Relaxed point defects in Y4Ni11In20 (C2/m)

Each is one defect in a periodic cell, named by the atoms that it adds and removes. Nearby atoms may have rearranged, and its site needn't be the most stable one. Unless it was free, the lattice is the bulk crystal's, which may come from another functional.

One Ni vacancy (In60Ni32Y12), relaxed in r2SCAN:
104
Lattice="0 -12.9343 0 11.2517 19.4015 0.0062 -20.6629 -58.2046 13.573" pbc="T T T"
Ni 0 -8.606 0
Ni 0 -4.328 0
In 4.564 -4.311 0.035
In 4.541 0 0.042
In 4.564 4.311 0.035
In 2.108 -6.467 0.697
In 2.096 -2.202 0.694
In 2.096 2.202 0.694
Ni -0.423 -6.467 1.338
Ni -0.428 -15.124 1.363
Ni -0.428 -10.745 1.363
In -1.989 -12.934 1.602
Ni 4.595 -6.467 1.58
Ni 4.583 -2.159 1.588
Ni 4.583 2.159 1.588
In -2.059 -17.262 1.664
In -2.059 -8.606 1.664
Y 7.036 -4.331 2.282
Y 6.989 0 2.296
Y 7.036 4.331 2.282
In 0.693 -12.934 2.53
In 0.706 -8.606 2.593
In 0.706 -4.328 2.593
In 3.749 0 2.847
In 3.762 -8.62 2.85
In 3.762 -4.315 2.85
In -1.299 -19.402 3.938
In -1.293 -15.072 3.934
In -1.293 -10.797 3.934
In -5.728 -25.869 4.128
In -5.726 -21.567 4.126
In -5.726 -17.236 4.126
Ni -3.009 -12.934 4.143
Ni -2.998 -21.563 4.157
Ni -2.998 -17.24 4.157
Y 2.072 -15.081 4.393
Y 2.072 -10.787 4.393
Y 2.093 -6.467 4.426
Ni -0.135 -21.563 5.145
Ni -0.135 -17.24 5.145
Ni -0.118 -12.934 5.157
Ni -6.76 -32.336 5.401
Ni -6.764 -28.021 5.409
Ni -6.764 -23.716 5.409
In -4.018 -28.023 5.498
In -4.018 -23.715 5.498
In -4.019 -19.402 5.498
In -9.232 -36.643 6.743
In -9.227 -32.336 6.745
In -9.232 -28.028 6.743
In -2.322 -25.869 6.67
In -2.32 -21.557 6.682
In -2.32 -17.246 6.682
In -0.179 -23.709 6.836
In -0.184 -19.402 6.834
In -0.179 -15.094 6.836
In -7.091 -34.491 6.898
In -7.091 -30.181 6.898
In -7.089 -25.869 6.91
In -5.392 -32.336 8.082
In -5.393 -28.023 8.082
In -5.393 -23.715 8.082
Ni -2.647 -28.021 8.17
Ni -2.647 -23.716 8.17
Ni -2.651 -19.402 8.178
Ni -9.294 -38.803 8.422
Ni -9.277 -34.497 8.434
Ni -9.277 -30.174 8.434
Y -11.504 -45.27 9.154
Y -11.483 -40.95 9.186
Y -11.483 -36.656 9.186
Ni -6.402 -38.803 9.437
Ni -6.414 -34.498 9.422
Ni -6.414 -30.174 9.422
In -3.685 -34.501 9.454
In -3.685 -30.171 9.454
In -3.683 -25.869 9.451
In -8.118 -40.941 9.646
In -8.118 -36.665 9.646
In -8.113 -32.336 9.641
In -13.16 -51.737 10.733
In -13.174 -47.423 10.729
In -13.174 -43.118 10.729
In -10.117 -47.409 10.986
In -10.117 -43.131 10.986
In -10.104 -38.803 11.049
Y -16.447 -56.068 11.297
Y -16.401 -51.737 11.283
Y -16.447 -47.406 11.297
In -7.352 -43.131 11.915
In -7.352 -34.475 11.915
Ni -13.994 -53.897 11.991
Ni -13.994 -49.578 11.991
Ni -14.006 -45.27 11.999
In -7.422 -38.803 11.977
Ni -8.989 -45.27 12.242
Ni -8.983 -40.993 12.216
Ni -8.983 -36.613 12.216
In -11.507 -53.94 12.885
In -11.507 -49.535 12.885
In -11.519 -45.27 12.882
In -13.975 -56.049 13.544
In -13.952 -51.737 13.537
In -13.975 -47.426 13.544

One Y vacancy (In60Ni33Y11), relaxed in r2SCAN:
104
Lattice="0 -12.9343 0 11.2517 19.4015 0.0062 -20.6629 -58.2046 13.573" pbc="T T T"
In 4.568 -4.305 0.031
Ni 0.05 0 0.028
In 4.558 0 0.048
In 4.568 4.305 0.031
In 2.122 -6.467 0.698
In 2.099 -2.135 0.701
In 2.099 2.135 0.701
Ni -0.436 -15.09 1.336
Ni -0.436 -10.779 1.336
Ni -0.405 -6.467 1.353
In -2.053 -12.934 1.633
Ni 4.6 -6.467 1.59
Ni 4.587 -2.152 1.587
Ni 4.587 2.152 1.587
In -2.061 -17.249 1.668
In -2.061 -8.62 1.668
Y 7.017 -4.317 2.3
Y 6.993 0 2.293
Y 7.017 4.317 2.3
In 0.688 -12.934 2.614
In 0.71 -8.638 2.555
In 0.71 -4.296 2.555
In 3.753 -8.631 2.851
In 3.753 -4.303 2.851
In 3.74 0 2.864
In -1.3 -19.402 3.926
In -1.284 -15.09 3.968
In -1.284 -10.779 3.968
In -5.727 -25.869 4.141
In -5.725 -21.562 4.125
In -5.725 -17.241 4.125
Ni -2.994 -21.565 4.156
Ni -2.994 -17.238 4.156
Ni -2.992 -12.934 4.164
Y 2.068 -6.467 4.398
Y 2.05 -15.084 4.456
Y 2.05 -10.785 4.456
Ni -0.122 -21.548 5.132
Ni -0.122 -17.255 5.132
Ni -0.14 -12.934 5.188
Ni -6.74 -32.336 5.392
Ni -6.772 -28.024 5.407
Ni -6.772 -23.714 5.407
In -4.016 -28.02 5.515
In -4.016 -23.717 5.515
In -4.006 -19.402 5.503
In -9.249 -36.652 6.748
In -9.249 -28.019 6.748
In -2.306 -25.869 6.741
In -2.291 -21.56 6.671
In -2.291 -17.243 6.671
In -9.259 -32.336 6.827
In -0.179 -19.402 6.84
In -7.067 -34.476 6.882
In -7.067 -30.196 6.882
In -7.113 -25.869 6.899
In -0.201 -23.8 6.995
In -0.201 -15.003 6.995
In -5.385 -32.336 8.088
Ni -2.75 -28.066 8.134
In -5.438 -28.026 8.079
In -5.438 -23.711 8.079
Ni -2.75 -23.672 8.134
Ni -2.646 -19.402 8.166
Ni -9.287 -38.803 8.449
Ni -9.202 -34.557 8.405
Ni -9.202 -30.114 8.405
Y -11.487 -40.945 9.203
Y -11.487 -36.661 9.203
Ni -6.429 -38.803 9.424
Ni -6.421 -34.487 9.424
Ni -6.421 -30.185 9.424
In -3.689 -25.869 9.417
In -3.682 -34.486 9.452
In -3.682 -30.186 9.452
In -8.145 -32.336 9.622
In -8.123 -40.949 9.668
In -8.123 -36.657 9.668
In -13.114 -47.312 10.634
In -13.114 -43.228 10.634
In -13.177 -51.737 10.733
In -10.169 -47.276 10.875
In -10.169 -43.264 10.875
In -10.118 -38.803 11.031
Y -16.393 -56.05 11.273
Y -16.444 -51.737 11.291
Y -16.393 -47.425 11.273
In -7.39 -43.1 11.914
In -7.338 -38.803 11.92
In -7.39 -34.506 11.914
Ni -13.983 -53.913 11.969
Ni -13.983 -49.562 11.969
Ni -14.019 -45.27 12.007
Ni -8.963 -45.27 12.248
Ni -8.982 -40.956 12.24
Ni -8.982 -36.65 12.24
In -11.502 -53.953 12.852
In -11.502 -49.522 12.852
In -11.509 -45.27 12.902
In -13.959 -56.045 13.516
In -13.965 -51.737 13.534
In -13.959 -47.43 13.516
Ni -9.475 -47.429 13.531
Ni -9.475 -43.112 13.531

One In vacancy (In59Ni33Y12), relaxed in r2SCAN:
104
Lattice="0 -12.9343 0 11.2517 19.4015 0.0062 -20.6629 -58.2046 13.573" pbc="T T T"
In 4.553 -4.321 0.05
In 4.578 0 0.046
In 4.553 4.321 0.05
In 2.086 -6.467 0.707
In 2.112 -2.171 0.705
In 2.112 2.171 0.705
Ni -0.415 -15.085 1.328
Ni -0.415 -10.784 1.328
Ni -0.437 -6.467 1.364
In -2.046 -17.24 1.615
In -2.075 -12.934 1.646
In -2.046 -8.628 1.615
Ni 4.55 -6.467 1.627
Ni 4.594 -2.156 1.605
Ni 4.594 2.156 1.605
Y 6.99 -4.285 2.324
Y 6.99 4.285 2.324
Y 7.042 0 2.353
In 0.707 -12.934 2.568
In 0.689 -8.615 2.602
In 0.689 -4.319 2.602
In 3.774 -8.659 2.89
In 3.774 -4.275 2.89
In 3.773 0 2.852
In -1.274 -15.056 3.918
In -1.274 -10.812 3.918
In -1.439 -19.402 4.015
Ni -2.962 -21.651 4.077
Ni -2.962 -17.152 4.077
In -5.734 -25.869 4.15
In -5.642 -21.455 4.248
In -5.642 -17.348 4.248
Ni -3.009 -12.934 4.156
Y 2.081 -15.077 4.428
Y 2.081 -10.792 4.428
Y 2.074 -6.467 4.402
Ni -0.138 -12.934 5.148
Ni -0.185 -21.544 5.151
Ni -0.185 -17.259 5.151
Ni -6.904 -32.336 5.402
Ni -6.759 -28.038 5.43
Ni -6.759 -23.699 5.43
In -4.005 -28.031 5.519
In -4.005 -23.706 5.519
In -2.467 -21.382 6.596
In -2.467 -17.421 6.596
In -9.243 -36.642 6.741
In -9.243 -28.03 6.741
In -2.325 -25.869 6.678
In -9.288 -32.336 6.765
In -0.235 -23.674 6.825
In -0.172 -19.402 6.829
In -0.235 -15.13 6.825
In -7.096 -34.465 6.931
In -7.096 -30.207 6.931
In -7.1 -25.869 6.907
In -5.163 -32.336 7.725
Ni -2.654 -28.058 8.136
In -5.401 -28.032 8.076
In -5.401 -23.705 8.076
Ni -2.654 -23.68 8.136
Ni -2.549 -19.402 8.296
Ni -9.28 -38.803 8.431
Ni -9.294 -34.49 8.425
Ni -9.294 -30.182 8.425
Y -11.497 -45.27 9.158
Y -11.518 -40.946 9.15
Y -11.518 -36.66 9.15
Ni -6.409 -38.803 9.43
Ni -6.379 -34.475 9.43
In -3.678 -34.482 9.435
Ni -6.379 -30.197 9.43
In -3.678 -30.19 9.435
In -3.685 -25.869 9.433
In -8.12 -40.963 9.639
In -8.12 -36.643 9.639
In -8.047 -32.336 9.592
In -13.173 -47.433 10.712
In -13.173 -43.107 10.712
In -13.138 -51.737 10.803
In -10.109 -47.423 10.982
In -10.109 -43.117 10.982
In -10.095 -38.803 10.989
Y -16.412 -51.737 11.223
Y -16.417 -56.039 11.278
Y -16.417 -47.435 11.278
In -7.347 -43.127 11.918
In -7.344 -38.803 11.939
In -7.347 -34.479 11.918
Ni -13.995 -53.901 12.008
Ni -13.995 -49.574 12.008
Ni -13.986 -45.27 11.967
Ni -8.978 -45.27 12.216
Ni -8.964 -40.965 12.233
Ni -8.964 -36.641 12.233
In -11.501 -53.89 12.866
In -11.501 -49.584 12.866
In -11.503 -45.27 12.873
In -13.977 -56.06 13.542
In -13.977 -47.415 13.542
Ni -20.649 -66.821 13.568
Ni -20.649 -62.523 13.568
In -14.002 -51.737 13.575
Ni -9.422 -51.737 13.569
